Relaxed point defects in ZrSbIr (F-43m)

Each is one defect in a periodic cell, named by the atoms that it adds and removes. Nearby atoms may have rearranged, and its site needn't be the most stable one. Unless it was free, the lattice is the bulk crystal's, which may come from another functional.

One interstitial Zr atom (Ir36Sb36Zr37, charge +4), relaxed in r2SCAN:
109
Lattice="0 -6.3297 12.6594 12.6594 0 6.3297 -6.3297 12.6594 0" pbc="T T T"
Sb -3.168 6.327 0.027
Ir 1.578 1.589 1.582
Ir -1.574 4.749 1.582
Sb 0 0 3.134
Zr 0.002 3.162 3.142
Zr 3.175 0.002 3.157
Sb 3.167 3.161 3.158
Zr -3.163 6.337 3.168
Sb -0.011 6.334 3.172
Zr 3.157 6.331 3.165
Sb -3.156 9.486 3.168
Zr 0 9.497 3.176
Sb -0.001 12.656 3.166
Ir 1.599 -1.591 4.737
Ir 4.746 1.588 4.749
Ir 1.6 4.767 4.73
Ir 4.746 7.914 4.743
Ir 1.583 11.079 4.747
Ir -1.58 1.587 4.8
Ir -1.577 7.914 4.762
Zr 0.098 -0.091 6.237
Sb 3.197 0.005 6.329
Zr 6.343 0.001 6.328
Sb 9.498 -0.004 6.315
Sb 0.068 3.244 6.258
Zr 3.186 3.162 6.332
Sb 6.332 3.153 6.335
Zr 9.501 3.154 6.326
Sb 3.167 6.336 6.336
Zr 6.321 6.329 6.335
Sb -3.165 6.357 6.335
Zr 0.002 6.357 6.338
Zr -3.152 9.499 6.336
Sb 0.003 9.508 6.334
Zr 3.165 9.497 6.328
Sb 6.321 9.488 6.331
Ir 4.749 -1.568 7.919
Zr -1.583 1.576 7.91
Ir 1.529 1.584 7.911
Ir 7.927 1.581 7.912
Ir -1.582 4.701 7.917
Ir 4.745 4.742 7.909
Ir -4.746 7.915 7.92
Ir 1.58 7.917 7.912
Ir 7.918 7.917 7.91
Ir 4.746 11.083 7.911
Zr -0.002 -3.189 9.489
Sb 3.169 -3.158 9.489
Zr 6.331 -3.156 9.495
Zr 3.188 0.005 9.493
Sb 6.337 0.009 9.488
Zr 9.505 0.002 9.469
Sb 3.188 3.163 9.494
Zr 6.332 3.164 9.488
Sb 9.499 3.163 9.467
Zr 3.171 6.338 9.496
Sb 6.321 6.335 9.486
Zr -3.162 6.354 9.497
Sb -0.004 6.362 9.494
Sb 3.17 9.491 9.487
Zr 6.332 9.491 9.487
Sb 0.07 -0.075 9.567
Sb -3.241 3.239 9.563
Zr 0.09 3.26 9.587
Ir -1.586 1.582 11.023
Ir 1.599 -1.598 11.094
Ir 7.895 -1.598 11.058
Ir 4.746 1.576 11.078
Ir -4.766 4.766 11.094
Ir 1.593 4.762 11.092
Ir 7.901 4.76 11.065
Ir -1.588 7.917 11.073
Ir 4.746 7.916 11.081
Sb 9.423 -0.076 12.584
Zr 9.405 3.259 12.571
Sb -0.006 -3.173 12.651
Zr 3.165 -3.165 12.661
Sb 6.322 -3.169 12.663
Zr 9.496 -3.191 12.661
Zr -0.006 0.002 12.681
Sb 3.155 0.003 12.664
Zr 6.307 0 12.664
Zr -3.162 3.162 12.68
Sb -0.009 3.161 12.688
Zr 3.16 3.161 12.67
Sb 6.3 3.158 12.658
Sb -3.162 6.334 12.662
Zr -0.002 6.338 12.669
Sb 3.169 6.326 12.668
Zr 6.323 6.328 12.661
Sb 6.329 9.467 12.658
Ir 7.912 -4.745 14.24
Ir 4.746 -1.576 14.236
Ir 11.079 -1.531 14.241
Ir 1.57 1.578 14.242
Ir 7.963 1.582 14.24
Ir -1.587 4.746 14.24
Ir 4.747 4.735 14.245
Zr 6.322 -3.173 15.822
Sb 9.494 -3.197 15.817
Sb 6.297 -0.004 15.823
Sb 3.149 3.158 15.826
Zr 6.304 3.155 15.823
Zr 3.162 6.318 15.823
Sb 6.322 6.319 15.814
Zr 9.401 -0.094 15.917
Ir 11.083 -4.747 17.395
Ir 7.902 -1.595 17.418
Zr 6.329 6.329 18.981

One interstitial Ir atom (Ir37Sb36Zr36, charge +3), relaxed in r2SCAN:
109
Lattice="0 -6.3297 12.6594 12.6594 0 6.3297 -6.3297 12.6594 0" pbc="T T T"
Sb -3.165 6.329 0.004
Ir 1.575 1.587 1.595
Ir -1.579 4.751 1.583
Sb -0.002 0 3.161
Zr 3.172 -0.001 3.162
Zr 0.003 3.17 3.161
Sb 3.171 3.167 3.159
Zr -3.164 6.335 3.163
Sb -0.002 6.337 3.163
Sb -3.158 9.486 3.162
Zr 0 9.495 3.169
Sb 0 12.657 3.164
Ir 1.598 -1.596 4.736
Ir 1.603 4.771 4.726
Ir 4.755 7.918 4.739
Ir 1.583 11.08 4.747
Ir -1.583 1.586 4.833
Ir 4.742 1.584 4.753
Ir -1.58 7.907 4.759
Zr 0.053 -0.052 6.278
Sb 3.17 0.002 6.33
Zr 6.335 0.002 6.33
Sb 9.493 -0.001 6.323
Zr 12.648 0.011 6.34
Sb 0.066 3.232 6.263
Zr 3.172 3.168 6.326
Sb 6.326 3.155 6.336
Zr 9.497 3.159 6.333
Sb -3.166 6.335 6.332
Zr 0.004 6.338 6.33
Sb 3.17 6.337 6.327
Zr 6.325 6.329 6.334
Zr -3.157 9.493 6.332
Sb -0.001 9.5 6.328
Zr 3.165 9.496 6.33
Sb 6.319 9.495 6.335
Ir 4.739 -1.572 7.913
Ir -1.579 1.583 7.913
Ir 1.496 1.585 7.912
Ir 7.924 1.582 7.92
Ir -1.582 4.666 7.914
Ir 4.74 4.741 7.912
Ir -4.747 7.914 7.917
Ir 1.575 7.906 7.908
Ir 7.918 7.914 7.905
Ir 4.743 11.086 7.92
Zr 0.004 -3.172 9.497
Sb 3.169 -3.168 9.495
Zr 3.173 0 9.498
Sb 6.327 -0.001 9.486
Zr 9.494 -0.003 9.489
Zr 0.054 3.219 9.549
Sb 3.169 3.162 9.493
Zr 6.329 3.165 9.491
Sb 9.497 3.164 9.488
Zr -3.167 6.336 9.498
Sb -0.002 6.332 9.493
Zr 3.17 6.336 9.497
Sb 6.32 6.335 9.487
Zr -0.01 9.487 9.483
Sb 3.16 9.487 9.486
Zr 6.331 9.491 9.49
Sb 0.066 -0.067 9.56
Sb -3.235 3.23 9.559
Ir -1.584 1.585 10.99
Ir 1.604 -1.6 11.098
Ir 7.891 -1.601 11.057
Ir 4.748 1.581 11.076
Ir -4.769 4.771 11.098
Ir 1.598 4.76 11.092
Ir 7.899 4.763 11.065
Ir -1.585 7.902 11.07
Ir 4.747 7.922 11.085
Sb 9.429 -0.069 12.593
Zr 9.443 3.217 12.609
Sb -0.001 -3.17 12.661
Zr 3.177 -3.176 12.671
Sb 6.324 -3.174 12.655
Zr 9.494 -3.171 12.659
Zr 0.001 -0.001 12.666
Sb 3.165 -0.002 12.664
Zr 6.326 -0.003 12.655
Zr -3.169 3.168 12.666
Sb -0.006 3.162 12.665
Zr 3.168 3.163 12.667
Sb 6.321 3.161 12.659
Sb -3.169 6.333 12.667
Zr 0.003 6.333 12.668
Sb 3.171 6.33 12.667
Zr 6.326 6.333 12.661
Sb 6.33 9.488 12.661
Ir 7.919 -4.74 14.242
Ir 4.76 -1.574 14.239
Ir 11.081 -1.5 14.244
Ir 1.574 1.584 14.233
Ir 7.997 1.582 14.239
Ir -1.582 4.742 14.236
Ir 4.755 4.738 14.245
Zr 6.328 -3.172 15.826
Sb 9.494 -3.173 15.822
Zr 3.175 0.013 15.814
Sb 6.324 -0.001 15.823
Sb 3.157 3.164 15.824
Zr 6.324 3.166 15.827
Zr 3.166 6.326 15.824
Sb 6.321 6.33 15.824
Zr 9.443 -0.053 15.875
Ir 11.078 -4.737 17.399
Ir 7.9 -1.596 17.421

Sb in place of one Zr atom (Ir36Sb37Zr35, charge +3, atomic moments summing to 1.3 μB), relaxed in r2SCAN:
108
Lattice="0 -6.3297 12.6594 12.6594 0 6.3297 -6.3297 12.6594 0" pbc="T T T"
Ir 1.534 1.525 1.536
Ir -1.593 4.743 1.588
Sb -0.011 0.003 3.243
Zr 3.155 -0.017 3.157
Sb 3.151 3.147 3.153
Zr -0.018 3.151 3.162
Zr -3.167 6.326 3.166
Sb -0.002 6.327 3.164
Sb -3.164 9.488 3.166
Zr -0.001 9.488 3.162
Ir 1.581 -1.59 4.747
Ir 4.727 1.572 4.733
Ir 1.574 4.731 4.733
Ir -1.583 7.909 4.746
Ir 4.74 7.906 4.734
Ir 1.581 11.069 4.737
Ir -1.595 1.587 4.756
Sb 3.149 -0.001 6.332
Zr 6.296 -0.007 6.326
Sb 9.41 0 6.328
Sb 6.318 3.149 6.322
Zr 9.497 3.149 6.343
Sb -0.01 3.167 6.336
Zr 3.154 3.155 6.325
Sb -3.167 6.329 6.325
Zr -0.001 6.326 6.327
Sb 3.159 6.322 6.32
Zr 6.329 6.294 6.321
Sb 9.488 6.326 6.325
Sb 6.324 9.428 6.323
Zr -3.163 9.492 6.328
Sb -0.004 9.492 6.326
Zr 3.17 9.495 6.314
Sb 6.332 12.642 6.327
Zr -0.008 -0.004 6.363
Ir 4.742 -1.582 7.909
Ir 1.573 1.582 7.918
Ir 7.905 1.582 7.916
Ir 4.744 4.74 7.9
Ir -1.594 4.752 7.923
Ir -4.741 7.919 7.909
Ir 1.595 7.922 7.902
Ir 7.915 7.912 7.912
Ir 4.787 11.128 7.865
Zr 0.011 -3.176 9.505
Sb 3.172 -3.156 9.487
Sb -0.01 0.005 9.505
Zr 3.162 0.005 9.496
Sb 6.323 -0.003 9.496
Zr 9.495 0.008 9.494
Sb -3.177 3.18 9.504
Zr -0.003 3.172 9.499
Sb 3.16 3.165 9.489
Zr 6.318 3.16 9.493
Sb 9.477 3.167 9.503
Zr -3.165 6.342 9.497
Sb 0.007 6.336 9.487
Zr 3.17 6.33 9.48
Sb 6.324 6.324 9.478
Zr 0.011 9.498 9.486
Sb 3.172 9.507 9.48
Zr 6.336 9.498 9.482
Ir 1.583 -1.586 11.075
Ir 7.926 -1.584 11.07
Ir -1.597 1.599 11.083
Ir 4.746 1.579 11.077
Ir 7.909 4.748 11.073
Ir -4.789 4.799 11.118
Ir 1.589 4.754 11.072
Ir -1.575 7.921 11.068
Ir 4.753 7.924 11.055
Zr 3.161 -3.177 12.647
Zr 3.165 3.161 12.648
Sb 3.175 6.333 12.646
Zr 6.333 6.329 12.626
Sb 6.34 -3.165 12.656
Zr 9.505 -3.167 12.659
Sb 12.653 -3.164 12.657
Sb -0.005 -3.1 12.661
Zr -0.004 0.024 12.661
Sb 3.166 -0.003 12.659
Zr 6.33 -0.008 12.66
Sb 9.486 0 12.67
Zr -3.172 3.171 12.666
Sb 0.003 3.175 12.655
Sb 6.327 3.16 12.655
Zr 9.485 3.167 12.671
Sb -3.086 6.336 12.655
Zr 0.032 6.332 12.657
Ir 7.931 -4.752 14.248
Ir 4.738 -1.602 14.239
Ir 1.579 1.581 14.238
Ir -1.583 4.743 14.244
Ir 4.746 4.74 14.236
Ir 11.076 -1.593 14.262
Ir 7.908 1.587 14.258
Sb 6.328 6.334 15.742
Zr 6.329 -3.182 15.821
Sb 9.5 -3.181 15.832
Zr 3.159 -0.017 15.815
Sb 6.326 -0.013 15.82
Zr 9.491 -0.004 15.836
Sb 3.159 3.155 15.811
Zr 6.321 3.165 15.827
Sb -0.001 6.328 15.819
Zr 3.173 6.313 15.826
Ir 7.918 -1.605 17.406
Ir 11.12 -4.805 17.453

Sb in place of one Zr atom (Ir36Sb37Zr35, charge +2, atomic moments summing to 0.6 μB), relaxed in r2SCAN:
108
Lattice="0 -6.3297 12.6594 12.6594 0 6.3297 -6.3297 12.6594 0" pbc="T T T"
Ir 1.533 1.538 1.532
Ir -1.592 4.749 1.589
Sb 3.148 3.15 3.148
Sb -0.007 0.004 3.231
Zr 3.152 -0.013 3.154
Zr -0.017 3.153 3.159
Zr -3.165 6.326 3.171
Sb -0.003 6.328 3.164
Sb -3.163 9.488 3.168
Zr 0.002 9.489 3.164
Ir 1.584 -1.588 4.746
Ir 4.73 1.577 4.733
Ir 1.576 4.733 4.735
Ir -1.58 7.912 4.749
Ir 4.74 7.901 4.735
Ir 1.583 11.071 4.739
Ir -1.594 1.589 4.755
Sb -0.002 -3.163 6.329
Sb 3.151 0.001 6.329
Zr 6.303 -0.003 6.327
Sb 9.423 0.002 6.329
Sb -0.009 3.167 6.333
Zr 3.156 3.157 6.324
Sb 6.322 3.151 6.324
Zr 9.502 3.152 6.344
Sb -3.165 6.33 6.33
Zr 0.002 6.326 6.33
Sb 3.16 6.321 6.32
Zr 6.331 6.294 6.324
Sb 9.49 6.327 6.329
Sb 6.327 9.418 6.325
Zr -3.16 9.495 6.33
Sb 0 9.494 6.327
Zr 3.174 9.494 6.316
Sb 6.329 12.64 6.328
Zr -0.006 -0.003 6.358
Ir 4.747 -1.578 7.909
Ir 1.575 1.586 7.916
Ir 7.908 1.586 7.919
Ir 4.745 4.74 7.904
Ir -1.592 4.752 7.924
Ir -4.738 7.922 7.911
Ir 1.596 7.922 7.905
Ir 7.917 7.907 7.916
Ir 4.79 11.113 7.865
Zr 0.016 -3.172 9.506
Sb 3.175 -3.153 9.488
Sb -0.006 0.007 9.504
Zr 3.167 0.009 9.493
Sb 6.329 0 9.496
Zr 9.502 0.007 9.49
Sb -3.18 3.179 9.508
Zr -0.003 3.171 9.499
Sb 3.161 3.166 9.49
Zr 6.322 3.163 9.497
Sb 9.481 3.169 9.504
Zr -3.168 6.342 9.502
Sb 0.005 6.336 9.489
Zr 3.171 6.331 9.485
Sb 6.327 6.324 9.482
Zr 0.015 9.5 9.487
Sb 3.178 9.506 9.479
Zr 6.339 9.497 9.484
Ir 1.589 -1.576 11.072
Ir 7.928 -1.581 11.071
Ir -1.595 1.599 11.081
Ir 4.75 1.582 11.078
Ir 7.909 4.748 11.077
Ir -4.791 4.786 11.122
Ir 1.59 4.754 11.074
Ir -1.572 7.923 11.068
Ir 4.753 7.923 11.061
Zr 3.161 -3.173 12.644
Zr 6.334 6.331 12.633
Sb 6.34 -3.164 12.656
Zr 9.506 -3.166 12.66
Sb 0 -3.089 12.66
Zr -0.003 0.025 12.661
Sb 3.167 0 12.658
Zr 6.333 -0.005 12.662
Sb 9.491 0.001 12.668
Zr -3.172 3.168 12.669
Sb 0.001 3.175 12.656
Zr 3.167 3.163 12.652
Sb 6.329 3.162 12.659
Zr 9.487 3.168 12.673
Sb -3.096 6.337 12.655
Zr 0.031 6.333 12.659
Sb 3.177 6.334 12.652
Ir 7.933 -4.749 14.25
Ir 4.742 -1.599 14.238
Ir 1.582 1.584 14.238
Ir -1.582 4.744 14.246
Ir 4.747 4.743 14.241
Ir 11.078 -1.59 14.26
Ir 7.91 1.588 14.257
Zr 6.331 -3.179 15.821
Sb 9.508 -3.178 15.837
Zr 3.159 -0.017 15.816
Sb 6.327 -0.013 15.821
Zr 9.493 -0.004 15.834
Sb 3.162 3.156 15.814
Zr 6.321 3.164 15.832
Sb 0 6.33 15.82
Zr 3.179 6.318 15.833
Sb 6.333 6.335 15.756
Ir 7.92 -1.603 17.406
Ir 11.125 -4.79 17.456

One interstitial Ir atom (Ir37Sb36Zr36, charge +4, atomic moments summing to 0.6 μB), relaxed in r2SCAN:
109
Lattice="0 -6.3297 12.6594 12.6594 0 6.3297 -6.3297 12.6594 0" pbc="T T T"
Sb -3.164 6.33 0.004
Ir 1.575 1.587 1.595
Ir -1.58 4.75 1.582
Sb -0.002 0.003 3.16
Zr 3.172 -0.003 3.162
Sb 6.33 0 3.165
Zr 0.002 3.168 3.161
Sb 3.17 3.169 3.16
Zr -3.164 6.333 3.163
Sb -0.002 6.339 3.164
Sb -3.157 9.488 3.162
Zr 0.001 9.494 3.168
Ir 1.599 -1.597 4.735
Ir 1.602 4.77 4.727
Ir 4.756 7.917 4.739
Ir 1.583 11.078 4.747
Ir -1.582 1.585 4.834
Ir 4.741 1.583 4.753
Ir -1.579 7.906 4.759
Zr 0.054 -0.055 6.276
Sb 3.171 0.005 6.33
Zr 6.335 0 6.329
Sb 9.494 0.001 6.322
Zr 12.648 0.009 6.34
Sb 0.064 3.234 6.265
Zr 3.171 3.167 6.327
Sb 6.326 3.157 6.337
Zr 9.496 3.158 6.333
Sb -3.165 6.338 6.333
Zr 0.005 6.337 6.33
Sb 3.17 6.339 6.328
Zr 6.325 6.326 6.334
Zr -3.157 9.491 6.332
Sb 0 9.504 6.329
Zr 3.165 9.494 6.329
Sb 6.32 9.498 6.334
Ir 4.74 -1.572 7.913
Ir -1.58 1.577 7.914
Ir 1.495 1.585 7.911
Ir 7.924 1.581 7.92
Ir -1.582 4.666 7.914
Ir 4.74 4.741 7.912
Ir -4.747 7.913 7.917
Ir 1.575 7.907 7.908
Ir 7.919 7.913 7.905
Ir 4.744 11.085 7.92
Zr 0.003 -3.176 9.496
Sb 3.168 -3.164 9.494
Zr 3.172 -0.001 9.497
Sb 6.328 0.004 9.486
Zr 9.495 -0.004 9.487
Zr 0.053 3.219 9.547
Sb 3.169 3.163 9.493
Zr 6.328 3.164 9.491
Sb 9.498 3.166 9.488
Zr -3.167 6.334 9.498
Sb -0.002 6.335 9.493
Zr 3.17 6.333 9.497
Sb 6.321 6.337 9.487
Zr -0.009 9.486 9.484
Sb 3.163 9.49 9.486
Zr 6.332 9.489 9.49
Sb 0.065 -0.063 9.56
Sb -3.233 3.231 9.558
Ir -1.584 1.584 10.988
Ir 1.603 -1.601 11.098
Ir 7.892 -1.602 11.057
Ir 4.748 1.581 11.076
Ir -4.768 4.769 11.097
Ir 1.597 4.759 11.092
Ir 7.9 4.762 11.065
Ir -1.585 7.902 11.07
Ir 4.747 7.92 11.085
Sb 9.431 -0.065 12.593
Zr 9.443 3.218 12.609
Sb -0.002 -3.167 12.66
Zr 3.175 -3.177 12.671
Sb 6.324 -3.17 12.657
Zr 9.494 -3.175 12.66
Zr 0 -0.002 12.667
Sb 3.165 0.002 12.664
Zr 6.325 -0.004 12.656
Zr -3.168 3.166 12.665
Sb -0.006 3.164 12.665
Zr 3.168 3.161 12.666
Sb 6.322 3.161 12.659
Sb -3.168 6.335 12.666
Zr 0.003 6.331 12.667
Sb 3.171 6.331 12.667
Zr 6.326 6.33 12.661
Sb 6.33 9.49 12.661
Ir 7.918 -4.742 14.242
Ir 4.758 -1.574 14.239
Ir 11.08 -1.502 14.244
Ir 1.573 1.583 14.233
Ir 7.998 1.582 14.239
Ir -1.582 4.742 14.236
Ir 4.755 4.737 14.244
Zr 6.326 -3.174 15.826
Sb 9.495 -3.172 15.822
Zr 3.174 0.011 15.814
Sb 6.324 0.001 15.823
Sb 3.157 3.166 15.823
Zr 6.325 3.164 15.826
Zr 3.166 6.324 15.823
Sb 6.322 6.331 15.823
Zr 9.44 -0.057 15.877
Ir 11.078 -4.739 17.399
Ir 7.899 -1.598 17.421

Sb in place of one Zr atom (Ir36Sb37Zr35, charge +1), relaxed in r2SCAN:
108
Lattice="0 -6.3297 12.6594 12.6594 0 6.3297 -6.3297 12.6594 0" pbc="T T T"
Ir 1.537 1.538 1.537
Ir -1.592 4.747 1.589
Sb 3.147 3.145 3.148
Sb -0.007 -0.003 3.231
Zr 3.155 -0.013 3.155
Zr -0.013 3.154 3.158
Zr -3.165 6.328 3.172
Sb -0.004 6.323 3.163
Sb -3.161 9.485 3.17
Zr 0.001 9.486 3.163
Ir 1.586 -1.588 4.749
Ir 4.732 1.579 4.734
Ir 1.576 4.734 4.736
Ir 4.739 7.903 4.735
Ir 1.581 11.07 4.737
Ir -1.593 1.591 4.755
Ir -1.58 7.909 4.751
Sb 3.153 -0.002 6.329
Zr 6.307 -0.001 6.326
Sb 9.424 -0.004 6.328
Sb -0.01 3.165 6.333
Zr 3.158 3.16 6.324
Sb 6.322 3.151 6.324
Zr 9.502 3.154 6.339
Sb -3.167 6.328 6.331
Zr 0.001 6.326 6.331
Sb 3.159 6.322 6.32
Zr 6.33 6.301 6.325
Sb 9.49 6.325 6.329
Sb 6.325 9.422 6.325
Zr -3.159 9.494 6.331
Sb 0 9.492 6.326
Zr 3.175 9.5 6.314
Sb 6.328 12.656 6.328
Zr -0.004 -0.002 6.355
Ir 4.748 -1.578 7.91
Ir 1.576 1.586 7.915
Ir 7.909 1.588 7.918
Ir 4.744 4.743 7.905
Ir -1.594 4.752 7.924
Ir -4.741 7.921 7.911
Ir 1.595 7.923 7.905
Ir 7.917 7.91 7.917
Ir 4.788 11.117 7.867
Zr 0.01 -3.173 9.505
Sb 3.172 -3.158 9.488
Zr 6.344 -3.159 9.488
Sb -0.007 0.003 9.503
Zr 3.167 0.007 9.492
Sb 6.329 -0.002 9.495
Zr 9.503 0.01 9.488
Sb -3.183 3.177 9.508
Zr -0.005 3.17 9.497
Sb 3.159 3.165 9.49
Zr 6.322 3.165 9.496
Sb 9.481 3.167 9.503
Zr -3.172 6.342 9.504
Sb 0.001 6.334 9.489
Zr 3.168 6.333 9.486
Sb 6.326 6.326 9.484
Sb 3.178 9.507 9.478
Zr 6.34 9.502 9.484
Ir 1.588 -1.579 11.07
Ir 7.926 -1.58 11.07
Ir -1.597 1.598 11.08
Ir 4.748 1.582 11.077
Ir 7.908 4.749 11.078
Ir -4.792 4.788 11.118
Ir 1.585 4.753 11.073
Ir -1.575 7.923 11.068
Ir 4.75 7.924 11.061
Zr 3.16 -3.174 12.648
Zr 6.33 6.332 12.636
Sb 6.337 -3.167 12.655
Zr 9.502 -3.164 12.66
Sb 12.657 -3.166 12.659
Sb -0.003 -3.102 12.658
Zr -0.004 0.02 12.658
Sb 3.164 -0.005 12.655
Zr 6.332 -0.004 12.661
Sb 9.49 -0.002 12.666
Zr -3.175 3.173 12.67
Sb -0.003 3.171 12.656
Zr 3.162 3.16 12.651
Sb 6.325 3.16 12.658
Zr 9.486 3.169 12.673
Sb -3.1 6.328 12.653
Zr 0.025 6.332 12.659
Sb 3.172 6.33 12.651
Ir 7.929 -4.749 14.248
Ir 4.741 -1.597 14.237
Ir 1.579 1.58 14.236
Ir -1.582 4.742 14.247
Ir 4.74 4.741 14.237
Ir 11.077 -1.589 14.258
Ir 7.908 1.589 14.256
Zr 6.331 -3.175 15.821
Sb 9.505 -3.183 15.835
Zr 3.159 -0.015 15.815
Sb 6.325 -0.014 15.821
Zr 9.491 -0.003 15.832
Sb 3.156 3.151 15.811
Zr 6.315 3.169 15.831
Sb -0.002 6.325 15.82
Zr 3.175 6.315 15.831
Sb 6.329 6.327 15.755
Ir 11.119 -4.79 17.449
Ir 7.919 -1.6 17.406

One Zr vacancy (Ir36Sb36Zr35, charge -4), relaxed in r2SCAN:
107
Lattice="0 -6.3297 12.6594 12.6594 0 6.3297 -6.3297 12.6594 0" pbc="T T T"
Ir -1.575 4.756 1.577
Ir 1.688 1.687 1.684
Sb 0.004 -0.003 3.011
Zr 3.166 0.013 3.16
Sb 6.325 0.001 3.166
Zr 0.018 3.161 3.155
Sb 3.192 3.195 3.191
Zr -3.163 6.33 3.161
Sb 0 6.323 3.164
Zr 3.173 6.347 3.175
Sb -3.171 9.497 3.159
Zr 0.001 9.5 3.166
Ir -1.57 1.58 4.74
Ir -1.58 7.912 4.749
Ir 1.585 -1.578 4.751
Ir 4.772 1.604 4.765
Ir 1.598 4.768 4.764
Ir 4.752 7.92 4.758
Ir 1.577 11.085 4.754
Zr 0.009 -0.001 6.284
Sb 3.183 -0.002 6.318
Zr 6.373 0.006 6.332
Sb 9.642 0.003 6.329
Zr -3.154 3.158 6.312
Sb 0.01 3.158 6.312
Zr 3.18 3.173 6.337
Sb 6.344 3.188 6.335
Zr 9.504 3.168 6.316
Sb -3.167 6.327 6.335
Zr 0.002 6.33 6.331
Sb 3.169 6.345 6.341
Zr 6.332 6.375 6.338
Zr -3.169 9.495 6.33
Sb 0.004 9.494 6.331
Zr 3.17 9.504 6.347
Sb 6.33 9.641 6.333
Ir 4.752 -1.583 7.915
Ir 1.597 1.583 7.903
Ir 7.911 1.588 7.91
Ir -1.566 4.732 7.894
Ir 4.748 4.758 7.927
Ir -4.753 7.907 7.907
Ir 1.564 7.897 7.93
Ir 7.909 7.91 7.914
Ir 4.645 10.974 8.017
Zr -0.013 -3.171 9.494
Sb 3.153 -3.176 9.496
Sb 0.005 -0.017 9.469
Zr 3.167 -0.009 9.492
Sb 6.335 0.001 9.49
Zr 9.503 -0.01 9.484
Sb -3.141 3.136 9.464
Zr 0.007 3.151 9.487
Sb 3.166 3.16 9.497
Zr 6.34 3.168 9.496
Sb 9.505 3.162 9.483
Zr -3.174 6.314 9.5
Sb -0.019 6.317 9.499
Zr 3.157 6.323 9.51
Sb 6.328 6.339 9.513
Zr -0.017 9.485 9.502
Sb 3.134 9.467 9.52
Zr 6.318 9.5 9.495
Ir -4.645 4.642 10.975
Ir 1.581 -1.577 11.073
Ir 7.889 -1.59 11.085
Ir -1.565 1.561 11.057
Ir 4.745 1.587 11.075
Ir 1.573 4.734 11.078
Ir 7.915 4.747 11.081
Ir -1.589 7.904 11.082
Ir 4.728 7.896 11.101
Sb 9.494 -0.002 12.633
Zr -3.169 3.165 12.647
Sb -0.001 -3.314 12.655
Zr 3.155 -3.171 12.67
Sb 6.304 -3.166 12.659
Zr 9.482 -3.168 12.658
Sb -3.164 0.003 12.656
Zr 0.003 -0.041 12.654
Sb 3.16 -0.008 12.656
Zr 6.326 0.004 12.656
Sb -0.012 3.144 12.659
Zr 3.163 3.165 12.67
Sb 6.326 3.168 12.665
Sb -3.319 6.324 12.661
Zr -0.046 6.322 12.661
Sb 3.138 6.322 12.675
Zr 6.325 6.328 12.702
Sb 6.326 9.491 12.655
Ir 7.884 -4.734 14.232
Ir 4.757 -1.556 14.25
Ir 11.067 -1.57 14.213
Ir 1.585 1.58 14.245
Ir 7.923 1.575 14.217
Ir -1.579 4.747 14.239
Ir 4.744 4.752 14.241
Zr 6.33 -3.151 15.828
Sb 9.465 -3.138 15.794
Sb 6.329 0.023 15.823
Zr 9.499 0.001 15.81
Sb 3.165 3.174 15.834
Zr 6.341 3.175 15.831
Zr 3.165 6.345 15.833
Sb 6.324 6.328 15.972
Ir 10.974 -4.639 17.304
Ir 7.903 -1.552 17.395
